Relaxed crystal structures

MgMn3O4 (P-43m), relaxed in r2SCAN:
{"group": "P-43m", "cell": {"a": 4.65}, "sites": [["Mg", "1a", 0, 0, 0], ["Mn", "3c", 0, 0.5, 0.5], ["O", "4e", 0.2442, 0.2442, 0.2442]]}

MgMn3O4 (P-43m), relaxed in HSE06:
{"group": "P-43m", "cell": {"a": 4.679}, "sites": [["Mg", "1a", 0, 0, 0], ["Mn", "3c", 0, 0.5, 0.5], ["O", "4e", 0.2434, 0.2434, 0.2434]]}

MgVO2 (R-3m), relaxed in r2SCAN:
{"group": "R-3m", "cell": {"a": 2.966, "c": 15.017}, "sites": [["V", "3a", 0, 0, 0], ["Mg", "3b", 0, 0, 0.5], ["O", "6c", 0, 0, 0.2457]]}

MgVO2 (Fd-3m), relaxed in r2SCAN:
{"group": "Fd-3m", "origin": 2, "cell": {"a": 8.493}, "sites": [["V", "16d", 0.5, 0.5, 0.5], ["Mg", "16c", 0, 0, 0], ["O", "32e", 0.246, 0.246, 0.246]]}

MgMo2O4 (I-4m2), relaxed in r2SCAN:
{"group": "I-4m2", "cell": {"a": 6.423, "c": 7.241}, "sites": [["Mg", "2a", 0, 0, 0], ["Mg", "2c", 0, 0.5, 0.25], ["Mo", "8i", 0.2363, 0, 0.3946], ["O", "8i", 0.207, 0, 0.6821], ["O", "8i", 0.2966, 0, 0.0996]]}

MgSc2O4 (Fd-3m), no spin, relaxed in r2SCAN:
{"group": "Fd-3m", "origin": 2, "cell": {"a": 8.746}, "sites": [["Mg", "8a", 0.125, 0.125, 0.125], ["Sc", "16d", 0.5, 0.5, 0.5], ["O", "32e", 0.2588, 0.2588, 0.2588]]}

Mg4VO5 (P-3m1), relaxed in r2SCAN:
{"group": "P-3m1", "cell": {"a": 2.949, "c": 12.521}, "sites": [["V", "1a", 0, 0, 0], ["O", "2d", "1/3", "2/3", 0.1091], ["Mg", "2c", 0, 0, 0.2086], ["O", "2d", "2/3", "1/3", 0.3056], ["Mg", "2d", "1/3", "2/3", 0.4028], ["O", "1b", 0, 0, 0.5]]}

Mg4VO5 (R-3m), relaxed in r2SCAN:
{"group": "R-3m", "cell": {"a": 2.948, "c": 37.64}, "sites": [["V", "3a", 0, 0, 0], ["Mg", "6c", 0, 0, 0.2667], ["Mg", "6c", 0, 0, 0.1989], ["O", "6c", 0, 0, 0.3685], ["O", "6c", 0, 0, 0.1005], ["O", "3b", 0, 0, 0.5]]}

Mg4VO5 (I4/mmm), relaxed in r2SCAN:
{"group": "I4/mmm", "cell": {"a": 2.99, "c": 21.137}, "sites": [["V", "2a", 0, 0, 0], ["Mg", "4e", 0, 0, 0.2006], ["Mg", "4e", 0, 0, 0.3994], ["O", "2b", 0, 0, 0.5], ["O", "4e", 0, 0, 0.1019], ["O", "4e", 0, 0, 0.2997]]}
